Relaxed surfaces of CaNi2Ge2 (I4/mmm)

Miller indices refer to the conventional cell with roughly a = 4.1 Å, c = 9.7 Å. A slab's termination, or an adsorbate's site, needn't be the most stable one. Unless it was free, the lattice is the bulk crystal's, which may come from another functional.

A (103) slab (4 Ca, 8 Ge and 8 Ni atoms), relaxed in RPBE:
20
Lattice="4.1458 0 0 -2.0729 8.0142 0 0 0 24.1728" pbc="T T F"
Ni 2.073 1.52 7.905
Ge 0 7.213 7.956
Ge 0 2.453 8.296
Ca 2.073 4.85 8.256
Ni 0 0.06 8.782
Ni 0 6.339 10.179
Ge 0 3.976 10.509
Ca 2.073 1.584 10.784
Ge 2.073 7.14 11.012
Ni 2.073 4.78 11.403
Ni 0 3.177 12.77
Ge 0 0.818 13.161
Ca 0 6.373 13.388
Ge 2.073 3.981 13.664
Ni 2.073 1.619 13.994
Ni 2.073 7.897 15.39
Ca 0 3.108 15.917
Ge 2.073 5.505 15.877
Ge 2.073 0.745 16.216
Ni 0 6.438 16.267

A (103) slab with Cl added as an adsorbate (8 Ca, 1 Cl, 16 Ge and 16 Ni atoms), relaxed in RPBE with the first 20 atoms held:
41
Lattice="2.0729 8.0142 0 -8.2916 0 0 0 0 24.1728" pbc="T T F"
Ni -6.219 1.52 6.655
Ni -2.073 1.52 6.655
Ge -4.146 7.213 6.706
Ge 0 7.213 6.706
Ge -4.146 2.453 7.046
Ge 0 2.453 7.046
Ca -6.219 4.85 7.006
Ca -2.073 4.85 7.006
Ni -4.146 0.06 7.532
Ni 0 0.06 7.532
Ni -4.146 6.339 8.929
Ni 0 6.339 8.929
Ge -4.146 3.976 9.259
Ge 0 3.976 9.259
Ca -6.219 1.584 9.534
Ca -2.073 1.584 9.534
Ge -6.219 7.14 9.762
Ge -2.073 7.14 9.762
Ni -6.219 4.78 10.153
Ni -2.073 4.78 10.153
Ni -4.16 3.201 11.524
Ni 0.017 3.178 11.516
Ge -4.133 0.844 11.926
Ge -0.012 0.824 11.912
Ca -4.137 6.401 12.091
Ca -0.007 6.378 12.157
Ge -2.054 3.915 12.405
Ge -6.234 4.013 12.414
Ni -6.23 1.674 12.698
Ni -2.062 1.549 12.875
Ni -6.225 7.92 14.127
Ni -2.042 7.896 14.127
Ge -2.09 5.546 14.468
Ge -6.206 5.573 14.504
Ca -4.136 3.1 14.685
Ge -6.201 0.743 14.896
Ca -0.003 3.121 14.878
Ni -4.138 6.446 14.991
Ge -2.067 0.597 15.065
Ni -0.013 6.266 15.35
Cl -0.04 4.685 17.081

A (103) slab with Cl added as an adsorbate (8 Ca, 1 Cl, 16 Ge and 16 Ni atoms), relaxed in RPBE with the first 20 atoms held:
41
Lattice="2.0729 8.0142 0 -8.2916 0 0 0 0 24.1728" pbc="T T F"
Ni -6.219 1.52 6.655
Ni -2.073 1.52 6.655
Ge -4.146 7.213 6.706
Ge 0 7.213 6.706
Ge -4.146 2.453 7.046
Ge 0 2.453 7.046
Ca -6.219 4.85 7.006
Ca -2.073 4.85 7.006
Ni -4.146 0.06 7.532
Ni 0 0.06 7.532
Ni -4.146 6.339 8.929
Ni 0 6.339 8.929
Ge -4.146 3.976 9.259
Ge 0 3.976 9.259
Ca -6.219 1.584 9.534
Ca -2.073 1.584 9.534
Ge -6.219 7.14 9.762
Ge -2.073 7.14 9.762
Ni -6.219 4.78 10.153
Ni -2.073 4.78 10.153
Ni -4.133 3.179 11.533
Ni -0.008 3.182 11.521
Ge -4.14 0.824 11.897
Ge -0.012 0.827 11.867
Ca -4.126 6.356 12.107
Ca -0.016 6.366 12.116
Ge -6.221 3.981 12.41
Ge -2.066 3.96 12.44
Ni -6.226 1.641 12.685
Ni -2.073 1.605 12.786
Ni -2.024 7.869 14.105
Ni 2.029 7.95 14.081
Ge -6.226 5.6 14.48
Ge -2.044 5.476 14.593
Ge -6.207 0.621 14.783
Ca -4.246 3.119 14.896
Ca 0.108 3.126 14.903
Ge -2.079 0.769 15.006
Ni -4.127 6.367 14.985
Ni 0.006 6.461 14.998
Cl -6.217 2.983 16.831

A (103) slab with OH added as an adsorbate (8 Ca, 16 Ge, 1 H, 16 Ni and 1 O atoms), relaxed in RPBE with the first 20 atoms held:
42
Lattice="2.0729 8.0142 0 -8.2916 0 0 0 0 24.1728" pbc="T T F"
Ni -6.219 1.52 6.655
Ni -2.073 1.52 6.655
Ge -4.146 7.213 6.706
Ge 0 7.213 6.706
Ge -4.146 2.453 7.046
Ge 0 2.453 7.046
Ca -6.219 4.85 7.006
Ca -2.073 4.85 7.006
Ni -4.146 0.06 7.532
Ni 0 0.06 7.532
Ni -4.146 6.339 8.929
Ni 0 6.339 8.929
Ge -4.146 3.976 9.259
Ge 0 3.976 9.259
Ca -6.219 1.584 9.534
Ca -2.073 1.584 9.534
Ge -6.219 7.14 9.762
Ge -2.073 7.14 9.762
Ni -6.219 4.78 10.153
Ni -2.073 4.78 10.153
Ni -4.132 3.179 11.535
Ni -0.01 3.184 11.522
Ge -4.142 0.819 11.902
Ge -0.016 0.823 11.866
Ca -4.128 6.359 12.12
Ca -0.015 6.373 12.125
Ge -6.221 3.981 12.406
Ge -2.066 3.972 12.446
Ni -6.23 1.63 12.683
Ni -2.076 1.616 12.772
Ni -2.03 7.89 14.128
Ni 2.031 7.977 14.096
Ge -6.222 5.625 14.496
Ge -2.046 5.488 14.613
Ge -6.209 0.647 14.806
Ca -4.282 3.131 14.84
Ca 0.146 3.13 14.844
Ge -2.08 0.795 15.006
Ni -4.125 6.385 15.039
Ni 0.005 6.478 15.009
O -6.211 2.623 16.125
H -6.208 2.387 17.067
